Relaxed crystal structures

PIBr2 (Pnma), relaxed in r2SCAN+D4:
{"group": "Pnma", "cell": {"a": 8.296, "b": 10.173, "c": 6.708}, "sites": [["P", "4c", 0.0349, 0.25, 0.034], ["I", "4c", 0.0905, 0.25, 0.6719], ["Br", "8d", 0.1852, 0.0807, 0.1409]]}

POI3 (Pnma), relaxed in r2SCAN+D4:
{"group": "Pnma", "cell": {"a": 9.299, "b": 11.127, "c": 6.767}, "sites": [["P", "4c", 0.296, 0.25, 0.1066], ["O", "4c", 0.1498, 0.25, 0.0211], ["I", "4c", 0.4785, 0.25, 0.8526], ["I", "8d", 0.3371, 0.0755, 0.3151]]}

POI3 (Pnma), relaxed in PBE+D3:
{"group": "Pnma", "cell": {"a": 9.166, "b": 10.996, "c": 6.694}, "sites": [["P", "4c", 0.2944, 0.25, 0.1118], ["O", "4c", 0.1449, 0.25, 0.0233], ["I", "4c", 0.481, 0.25, 0.8547], ["I", "8d", 0.3342, 0.0725, 0.3245]]}

PSI3 (Pnma), relaxed in r2SCAN+D4:
{"group": "Pnma", "cell": {"a": 10.707, "b": 9.33, "c": 7.866}, "sites": [["P", "4c", 0.3028, 0.25, 0.1647], ["S", "4c", 0.139, 0.25, 0.0519], ["I", "4c", 0.4778, 0.25, 0.9639], ["I", "8d", 0.3305, 0.0359, 0.3439]]}

PSI2Br (Pnma), relaxed in r2SCAN+D4:
{"group": "Pnma", "cell": {"a": 9.952, "b": 9.426, "c": 8.063}, "sites": [["P", "4c", 0.3023, 0.25, 0.1417], ["S", "4c", 0.1362, 0.25, 0.0123], ["Br", "4c", 0.4848, 0.25, 0.9831], ["I", "8d", 0.3253, 0.0369, 0.3142]]}

PSI2Cl (Pnma), relaxed in r2SCAN+D4:
{"group": "Pnma", "cell": {"a": 9.174, "b": 9.45, "c": 8.346}, "sites": [["P", "4c", 0.2909, 0.25, 0.1059], ["S", "4c", 0.1204, 0.25, 0.9673], ["Cl", "4c", 0.4811, 0.25, 0.9786], ["I", "8d", 0.3138, 0.0392, 0.2743]]}

(PCl4)(ICl2) (P-421m), relaxed in r2SCAN+D4:
{"group": "P-42_1m", "cell": {"a": 9.377, "c": 5.617}, "sites": [["P", "2a", 0, 0, 0], ["I", "2c", 0, 0.5, 0.34], ["Cl", "4e", 0.1935, 0.6935, 0.3423], ["Cl", "8f", 0.1438, 0.0846, 0.2087]]}

POIBr2 (Pnma), relaxed in r2SCAN+D4:
{"group": "Pnma", "cell": {"a": 9.426, "b": 10.047, "c": 6.423}, "sites": [["P", "4c", 0.2914, 0.25, 0.1254], ["O", "4c", 0.1478, 0.25, 0.0354], ["I", "4c", 0.474, 0.25, 0.8652], ["Br", "8d", 0.3298, 0.0778, 0.3263]]}
